Relaxed structures: Cd2FeHgTe4

A uniaxial stress strained Cd2FeHgTe4 along [010]. Positive strain is tensile. Indices refer to the conventional cell of the ordered crystal (Pmm2). On the tetragonal axes of the simpler crystal in which Fe and Hg aren't told apart, [010] is of the type <100>. The atoms and the rest of the lattice relaxed, so that the only stress is the imposed one.

Cd2FeHgTe4 (Pmm2), spin-polarized, relaxed in HSE06:
{"group": "Pmm2", "cell": {"a": 4.599, "b": 9.173, "c": 6.423}, "sites": [["Cd", "2h", 0.5, 0.2563, 0.4969], ["Fe", "1b", 0, 0.5, 0.9942], ["Hg", "1a", 0, 0, 0.0003], ["Te", "1c", 0.5, 0, 0.7412], ["Te", "1d", 0.5, 0.5, 0.7725], ["Te", "2g", 0, 0.2606, 0.2382]]}

Cd2FeHgTe4 (Pmm2), spin-polarized, relaxed in PBEsol:
{"group": "Pmm2", "cell": {"a": 4.476, "b": 8.976, "c": 6.348}, "sites": [["Cd", "2h", 0.5, 0.2606, 0.4977], ["Fe", "1b", 0, 0.5, 0.9913], ["Hg", "1a", 0, 0, 0.0058], ["Te", "1c", 0.5, 0, 0.7362], ["Te", "1d", 0.5, 0.5, 0.7861], ["Te", "2g", 0, 0.2706, 0.2318]]}

Cd2FeHgTe4 (Pmm2), spin-polarized, relaxed in HISS:
{"group": "Pmm2", "cell": {"a": 4.582, "b": 9.141, "c": 6.4}, "sites": [["Cd", "2h", 0.5, 0.2554, 0.4971], ["Fe", "1b", 0, 0.5, 0.9948], ["Hg", "1a", 0, 0, 0.9992], ["Te", "1c", 0.5, 0, 0.7423], ["Te", "1d", 0.5, 0.5, 0.7689], ["Te", "2g", 0, 0.2587, 0.2395]]}

Cd2FeHgTe4 (Pmm2), +0.75% uniaxial strain along [010], spin-polarized, relaxed in HSE06:
{"group": "Pmm2", "cell": {"a": 4.599, "b": 9.243, "c": 6.391}, "sites": [["Cd", "2h", 0.5, 0.2564, 0.4977], ["Fe", "1b", 0, 0.5, 0.9953], ["Hg", "1a", 0, 0, 0.0006], ["Te", "1c", 0.5, 0, 0.7401], ["Te", "1d", 0.5, 0.5, 0.7719], ["Te", "2g", 0, 0.2603, 0.2374]]}

Cd2FeHgTe4 (Pmm2), +0.75% uniaxial strain along [010], spin-polarized, relaxed in PBEsol:
{"group": "Pmm2", "cell": {"a": 4.476, "b": 9.044, "c": 6.316}, "sites": [["Cd", "2h", 0.5, 0.2604, 0.4985], ["Fe", "1b", 0, 0.5, 0.9921], ["Hg", "1a", 0, 0, 0.0066], ["Te", "1c", 0.5, 0, 0.7353], ["Te", "1d", 0.5, 0.5, 0.7854], ["Te", "2g", 0, 0.2704, 0.231]]}

Cd2FeHgTe4 (Pmm2), +0.75% uniaxial strain along [010], spin-polarized, relaxed in r2SCAN:
{"group": "Pmm2", "cell": {"a": 4.582, "b": 9.222, "c": 6.343}, "sites": [["Cd", "2h", 0.5, 0.2575, 0.4977], ["Fe", "1b", 0, 0.5, 0.992], ["Hg", "1a", 0, 0, 0.0058], ["Te", "1c", 0.5, 0, 0.7378], ["Te", "1d", 0.5, 0.5, 0.7781], ["Te", "2g", 0, 0.2653, 0.2346]]}

Cd2FeHgTe4 (Pmm2), +0.75% uniaxial strain along [010], spin-polarized, relaxed in HISS:
{"group": "Pmm2", "cell": {"a": 4.582, "b": 9.211, "c": 6.367}, "sites": [["Cd", "2h", 0.5, 0.2554, 0.4978], ["Fe", "1b", 0, 0.5, 0.9957], ["Hg", "1a", 0, 0, 0.9998], ["Te", "1c", 0.5, 0, 0.7415], ["Te", "1d", 0.5, 0.5, 0.7683], ["Te", "2g", 0, 0.2584, 0.2387]]}

Cd2FeHgTe4 (Pmm2), +1.5% uniaxial strain along [010], spin-polarized, relaxed in HSE06:
{"group": "Pmm2", "cell": {"a": 4.599, "b": 9.312, "c": 6.358}, "sites": [["Cd", "2h", 0.5, 0.2564, 0.4985], ["Fe", "1b", 0, 0.5, 0.9963], ["Hg", "1a", 0, 0, 0.0009], ["Te", "1c", 0.5, 0, 0.7392], ["Te", "1d", 0.5, 0.5, 0.7715], ["Te", "2g", 0, 0.2601, 0.2367]]}

Cd2FeHgTe4 (Pmm2), +1.5% uniaxial strain along [010], spin-polarized, relaxed in PBEsol:
{"group": "Pmm2", "cell": {"a": 4.476, "b": 9.111, "c": 6.283}, "sites": [["Cd", "2h", 0.5, 0.2602, 0.4993], ["Fe", "1b", 0, 0.5, 0.9928], ["Hg", "1a", 0, 0, 0.0074], ["Te", "1c", 0.5, 0, 0.7344], ["Te", "1d", 0.5, 0.5, 0.7848], ["Te", "2g", 0, 0.2703, 0.2302]]}

Cd2FeHgTe4 (Pmm2), +1.5% uniaxial strain along [010], spin-polarized, relaxed in r2SCAN:
{"group": "Pmm2", "cell": {"a": 4.583, "b": 9.291, "c": 6.308}, "sites": [["Cd", "2h", 0.5, 0.2575, 0.4985], ["Fe", "1b", 0, 0.5, 0.9929], ["Hg", "1a", 0, 0, 0.0062], ["Te", "1c", 0.5, 0, 0.7369], ["Te", "1d", 0.5, 0.5, 0.7776], ["Te", "2g", 0, 0.265, 0.2339]]}

Cd2FeHgTe4 (Pmm2), +1.5% uniaxial strain along [010], spin-polarized, relaxed in HISS:
{"group": "Pmm2", "cell": {"a": 4.583, "b": 9.279, "c": 6.335}, "sites": [["Cd", "2h", 0.5, 0.2554, 0.4986], ["Fe", "1b", 0, 0.5, 0.9967], ["Hg", "1a", 0, 0, 0.0001], ["Te", "1c", 0.5, 0, 0.7406], ["Te", "1d", 0.5, 0.5, 0.7679], ["Te", "2g", 0, 0.2582, 0.2379]]}

Cd2FeHgTe4 (Pmm2), +2.25% uniaxial strain along [010], spin-polarized, relaxed in HSE06:
{"group": "Amm2", "cell": {"a": 9.381, "b": 9.2, "c": 12.651}, "sites": [["Cd", "8f", 0.2565, 0.25, 0.2496], ["Fe", "2b", 0.5, 0, 0.4986], ["Fe", "2b", 0.5, 0, 0.9987], ["Hg", "2a", 0, 0, 0.0006], ["Hg", "2a", 0, 0, 0.5006], ["Te", "4c", 0.2598, 0, 0.118], ["Te", "4c", 0.2598, 0, 0.618], ["Te", "4d", 0, 0.25, 0.3692], ["Te", "4e", 0.5, 0.25, 0.3856]]}

Cd2FeHgTe4 (Pmm2), +2.25% uniaxial strain along [010], spin-polarized, relaxed in PBEsol:
{"group": "Amm2", "cell": {"a": 9.178, "b": 8.952, "c": 12.5}, "sites": [["Cd", "8f", 0.2601, 0.25, 0.75], ["Fe", "2b", 0.5, 0, 0.4968], ["Fe", "2b", 0.5, 0, 0.9968], ["Hg", "2a", 0, 0, 0.004], ["Hg", "2a", 0, 0, 0.504], ["Te", "4c", 0.2701, 0, 0.6147], ["Te", "4c", 0.2701, 0, 0.1147], ["Te", "4d", 0, 0.25, 0.8668], ["Te", "4e", 0.5, 0.25, 0.8921]]}

Cd2FeHgTe4 (Pmm2), +2.25% uniaxial strain along [010], spin-polarized, relaxed in r2SCAN:
{"group": "Pmm2", "cell": {"a": 4.585, "b": 9.36, "c": 6.273}, "sites": [["Cd", "2h", 0.5, 0.2575, 0.4992], ["Fe", "1b", 0, 0.5, 0.9939], ["Hg", "1a", 0, 0, 0.0064], ["Te", "1c", 0.5, 0, 0.7359], ["Te", "1d", 0.5, 0.5, 0.7772], ["Te", "2g", 0, 0.2647, 0.2332]]}

Cd2FeHgTe4 (Pmm2), +2.25% uniaxial strain along [010], spin-polarized, relaxed in HISS:
{"group": "Pmm2", "cell": {"a": 4.583, "b": 9.348, "c": 6.303}, "sites": [["Cd", "2h", 0.5, 0.2555, 0.4993], ["Fe", "1b", 0, 0.5, 0.9977], ["Hg", "1a", 0, 0, 0.0004], ["Te", "1c", 0.5, 0, 0.7397], ["Te", "1d", 0.5, 0.5, 0.7674], ["Te", "2g", 0, 0.2579, 0.2372]]}

Cd2FeHgTe4 (Pmm2), +2.25% uniaxial strain along [010], other dimensions held, spin-polarized, relaxed in HSE06:
{"group": "Pmm2", "cell": {"a": 4.6, "b": 9.381, "c": 6.421}, "sites": [["Cd", "2h", 0.5, 0.2562, 0.499], ["Fe", "1b", 0, 0.5, 0.9973], ["Hg", "1a", 0, 0, 0.001], ["Te", "1c", 0.5, 0, 0.7389], ["Te", "1d", 0.5, 0.5, 0.7706], ["Te", "2g", 0, 0.2598, 0.2362]]}

Cd2FeHgTe4 (Pmm2), +2.25% uniaxial strain along [010], other dimensions held, spin-polarized, relaxed in PBEsol:
{"group": "Amm2", "cell": {"a": 9.178, "b": 8.952, "c": 12.696}, "sites": [["Cd", "8f", 0.2601, 0.25, 0.7499], ["Fe", "2b", 0.5, 0, 0.4973], ["Fe", "2b", 0.5, 0, 0.9973], ["Hg", "2a", 0, 0, 0.0034], ["Hg", "2a", 0, 0, 0.5034], ["Te", "4c", 0.2699, 0, 0.1149], ["Te", "4c", 0.2699, 0, 0.6149], ["Te", "4d", 0, 0.25, 0.8669], ["Te", "4e", 0.5, 0.25, 0.8919]]}

Cd2FeHgTe4 (Pmm2), +2.25% uniaxial strain along [010], other dimensions held, spin-polarized, relaxed in r2SCAN:
{"group": "Pmm2", "cell": {"a": 4.58, "b": 9.36, "c": 6.377}, "sites": [["Cd", "2h", 0.5, 0.2574, 0.4992], ["Fe", "1b", 0, 0.5, 0.9943], ["Hg", "1a", 0, 0, 0.006], ["Te", "1c", 0.5, 0, 0.7363], ["Te", "1d", 0.5, 0.5, 0.7766], ["Te", "2g", 0, 0.2647, 0.2334]]}

Cd2FeHgTe4 (Pmm2), +2.25% uniaxial strain along [010], other dimensions held, spin-polarized, relaxed in HISS:
{"group": "Pmm2", "cell": {"a": 4.582, "b": 9.348, "c": 6.399}, "sites": [["Cd", "2h", 0.5, 0.2553, 0.4992], ["Fe", "1b", 0, 0.5, 0.9978], ["Hg", "1a", 0, 0, 0.0003], ["Te", "1c", 0.5, 0, 0.7402], ["Te", "1d", 0.5, 0.5, 0.7668], ["Te", "2g", 0, 0.2578, 0.2374]]}
